Relaxed point defects in Cd3ZnSe4 (P-43m)

Each is one defect in a periodic cell, named by the atoms that it adds and removes. Nearby atoms may have rearranged, and its site needn't be the most stable one. Unless it was free, the lattice is the bulk crystal's, which may come from another functional.

Na in place of one Cd atom (Cd17NaSe24Zn6, charge +1), relaxed in r2SCAN+rVV10:
48
Lattice="-5.984 -5.984 5.984 -5.984 5.984 5.984 -5.984 0 -11.968" pbc="T T T"
Se -7.437 -1.44 -10.465
Se -10.537 4.54 -7.395
Se -7.586 1.238 -7.196
Zn -5.859 0.063 -6.014
Cd -8.912 -2.73 -5.93
Cd -9.117 2.882 -5.904
Se -7.1 -1.43 -4.577
Se -10.636 1.332 -4.452
Se -10.206 -3.843 -3.851
Cd -8.819 -0.078 -3.166
Cd -3.039 0.043 -3.069
Na -12.694 -3.035 -2.977
Cd -6.017 2.978 -3.023
Cd -11.942 2.991 -2.927
Se -10.209 -2.135 -2.143
Se -7.438 1.38 -1.473
Se -10.495 4.61 -1.476
Se -4.495 -1.374 -1.399
Se -13.517 1.504 -1.384
Cd -8.781 -3.074 -0.086
Cd -8.954 3.014 -0.079
Zn -5.981 0.014 -0.032
Zn -12.363 0.373 0.354
Se -10.495 -4.441 1.354
Se -13.488 -1.437 1.403
Se -7.432 -1.382 1.374
Se -10.47 1.38 1.364
Se -4.553 1.393 1.411
Se -7.423 4.556 1.414
Cd -6.037 -2.973 2.945
Cd -5.97 2.987 2.924
Cd -8.977 -0.047 3.034
Cd -11.809 2.963 3.043
Cd -3.088 -0.036 3.063
Cd -14.81 0.067 3.117
Se -7.439 -4.552 4.539
Se -10.56 -1.49 4.525
Se -7.425 1.487 4.5
Se -4.68 -1.452 4.595
Se -13.123 1.345 4.621
Zn -6.38 5.613 5.649
Zn -6.061 0.062 5.942
Cd -8.999 -2.993 5.998
Cd -8.988 2.965 6.007
Zn -11.848 -0.11 6.063
Se -7.551 -1.261 7.272
Se -10.57 1.447 7.438
Cd -9.016 0.028 8.965

Na in place of one Cd atom (Cd17NaSe24Zn6, charge +2, atomic moments summing to 0.7 μB), relaxed in r2SCAN+rVV10:
48
Lattice="-5.984 -5.984 5.984 -5.984 5.984 5.984 -5.984 0 -11.968" pbc="T T T"
Se -7.429 -1.45 -10.468
Se -10.538 4.532 -7.39
Se -7.612 1.204 -7.156
Zn -5.831 0.059 -5.99
Cd -8.92 -2.755 -5.909
Cd -9.114 2.918 -5.881
Se -7.114 -1.428 -4.568
Se -10.622 1.314 -4.462
Se -10.26 -3.845 -3.85
Cd -8.83 -0.097 -3.125
Cd -3.029 0.043 -3.069
Na -12.78 -3.019 -2.987
Cd -6 2.972 -3.003
Cd -15.005 0.062 -2.943
Cd -11.916 2.995 -2.936
Se -10.26 -2.14 -2.134
Se -7.437 1.381 -1.469
Se -10.493 4.616 -1.47
Se -4.498 -1.37 -1.411
Se -13.484 1.515 -1.377
Cd -8.782 -3.068 -0.098
Cd -8.95 3.016 -0.079
Zn -5.984 0.006 -0.039
Zn -12.348 0.354 0.356
Se -10.484 -4.435 1.36
Se -13.476 -1.438 1.429
Se -7.421 -1.393 1.367
Se -10.457 1.368 1.357
Se -4.554 1.386 1.412
Se -7.424 4.554 1.416
Cd -6.013 -2.969 2.927
Cd -5.97 2.988 2.916
Cd -8.963 -0.052 3.019
Cd -3.085 -0.053 3.041
Cd -11.787 2.952 3.026
Cd -14.826 0.084 3.109
Se -7.411 -4.547 4.525
Se -10.543 -1.474 4.542
Se -7.428 1.495 4.492
Se -4.669 -1.455 4.603
Se -13.122 1.35 4.608
Zn -6.376 5.62 5.656
Zn -6.041 0.085 5.91
Cd -9 -3.044 5.973
Cd -8.99 2.975 5.993
Zn -11.867 -0.108 6.065
Se -7.619 -1.198 7.215
Se -10.551 1.434 7.423

Na in place of one Cd atom (Cd35NaSe48Zn12, charge -1), relaxed in r2SCAN+rVV10:
96
Lattice="5.984 11.968 5.984 5.984 5.984 -11.968 -5.984 11.968 -5.984" pbc="T T T"
Cd 2.985 11.976 -14.953
Cd -0.001 14.976 -14.959
Se 1.425 16.531 -13.383
Se 4.54 19.367 -13.382
Cd 3.017 9.005 -11.956
Zn 0.005 11.965 -11.968
Zn 5.956 11.976 -11.988
Cd 2.989 14.952 -11.972
Zn -0.026 17.927 -11.952
Zn 5.965 17.95 -11.971
Cd 2.961 20.978 -11.981
Zn 5.979 23.936 -11.965
Se 4.556 10.595 -10.601
Se 1.414 13.39 -10.55
Se -1.427 16.501 -10.516
Se 4.559 16.524 -10.539
Se 1.421 19.361 -10.548
Se 7.392 19.366 -10.549
Se 4.567 22.516 -10.54
Cd 0.028 8.973 -8.973
Na 5.986 8.985 -8.978
Cd -2.985 11.972 -8.974
Cd 3.019 11.954 -9.011
Cd 0.006 14.943 -8.962
Cd 5.98 14.936 -8.974
Cd 2.989 17.957 -8.973
Cd 8.971 17.956 -8.973
Cd 5.978 20.944 -8.974
Cd 2.994 23.944 -8.979
Cd 3.021 6.001 -8.94
Cd 8.944 11.956 -8.94
Se 4.57 7.352 -7.357
Se 1.446 10.545 -7.404
Se -1.408 13.377 -7.403
Se 4.558 13.384 -7.389
Se 1.421 16.531 -7.399
Se 7.401 16.522 -7.409
Se 4.568 19.365 -7.396
Se 10.545 19.357 -7.403
Se 1.421 22.513 -7.409
Se 7.396 22.512 -7.413
Se 4.566 25.358 -7.402
Se 7.405 10.601 -7.349
Cd 2.991 2.994 -5.982
Zn 0.003 5.978 -5.969
Cd 3.023 8.935 -6.002
Cd -2.988 8.979 -5.986
Zn 0.01 11.955 -5.992
Zn 6.006 11.981 -5.958
Cd -3.021 14.916 -5.969
Cd 2.991 14.956 -5.981
Cd 8.977 14.953 -5.979
Zn -0.018 17.936 -5.982
Zn 5.996 17.947 -5.974
Cd 2.994 20.945 -5.984
Se 1.416 7.404 -4.557
Se -1.414 10.547 -4.573
Se 4.553 10.554 -4.558
Se -4.568 13.334 -4.613
Se 1.408 13.395 -4.558
Se -1.449 16.532 -4.565
Se 4.556 16.537 -4.557
Se 10.542 16.53 -4.57
Se 1.418 19.36 -4.579
Se 7.422 19.365 -4.567
Se 4.57 22.507 -4.561
Se 7.399 13.421 -4.528
Cd -0.001 2.988 -2.972
Cd 2.988 5.982 -2.994
Cd 0.005 8.991 -3.008
Cd 5.983 8.974 -3.009
Cd -3.02 11.983 -3.028
Cd 2.985 11.971 -2.993
Cd -0.034 14.959 -2.99
Cd 5.97 14.977 -2.966
Cd 2.988 17.961 -2.984
Cd -0.007 20.928 -3.01
Se 1.429 22.482 -1.459
Se 1.425 4.565 -1.419
Se -1.422 7.431 -1.449
Se 4.566 7.406 -1.423
Se 1.417 10.554 -1.417
Se 4.553 13.385 -1.408
Se 1.413 16.528 -1.425
Se 7.398 16.531 -1.409
Se -1.414 19.376 -1.421
Se 4.574 19.369 -1.418
Cd 2.985 8.971 -0.002
Zn 5.984 11.962 0.002
Cd 2.982 14.963 0.008
Zn 0.028 23.908 -0.017
Se 1.418 7.4 1.409
Se 4.555 10.546 1.416
Se 7.4 13.385 1.422
Se 4.556 16.526 1.431
Se 1.417 19.377 1.417

One interstitial Ag atom (AgCd24Se32Zn8), relaxed in r2SCAN+rVV10 with the lattice free:
65
Lattice="12.0072 0 0 0 12.0072 0 12.0072 12.0072 12.0072" pbc="T T T"
Se 1.394 1.392 1.376
Se 7.443 1.426 1.41
Se 4.627 4.625 1.376
Se 10.586 4.591 1.41
Se 1.428 7.44 1.41
Se 7.45 7.447 1.425
Se 4.594 10.584 1.41
Se 10.579 10.577 1.425
Ag 3.011 3.008 2.992
Cd 6.07 3.008 2.992
Cd 11.959 3.008 2.992
Cd 9.014 6.005 2.992
Cd 3.011 6.067 2.992
Cd 6.008 9.012 2.992
Cd 12.021 9.012 2.992
Cd 3.011 11.957 2.992
Cd 9.014 12.019 2.992
Se 7.443 4.591 4.575
Se 13.402 4.625 4.609
Se 4.594 7.44 4.575
Se 10.579 7.447 4.56
Se 7.45 10.577 4.56
Se 13.435 10.584 4.575
Se 4.627 13.399 4.609
Se 10.586 13.433 4.575
Zn 6.019 6.016 6
Cd 9.014 9.012 6
Cd 15.018 9.012 5.989
Zn 12.01 12.008 6
Cd 9.014 15.016 5.989
Zn 11.95 6.076 6.06
Zn 6.078 11.948 6.06
Cd 15.018 15.016 6.051
Se 7.441 7.439 7.423
Se 13.45 7.447 7.431
Se 10.588 10.585 7.423
Se 16.585 10.577 7.431
Se 7.45 13.448 7.431
Se 13.435 13.433 7.424
Se 10.579 16.583 7.431
Se 16.601 16.598 7.424
Cd 12.01 9.012 8.996
Cd 18.026 9.012 8.996
Cd 9.014 12.008 8.996
Cd 15.018 12.019 8.996
Cd 12.021 15.016 8.996
Cd 18.015 15.016 8.996
Cd 9.014 18.023 8.996
Cd 15.018 18.013 8.996
Se 13.45 10.577 10.561
Se 19.448 10.585 10.569
Se 10.579 13.448 10.561
Se 16.601 13.433 10.568
Se 13.435 16.598 10.568
Se 19.457 16.583 10.561
Se 10.588 19.446 10.569
Se 16.585 19.455 10.561
Zn 11.95 11.948 11.932
Cd 15.018 15.016 11.941
Zn 18.086 18.083 11.932
Zn 18.026 12.008 11.991
Cd 21.022 15.016 12.002
Zn 12.01 18.024 11.991
Cd 15.018 21.019 12.002
Cd 21.022 21.019 11.992
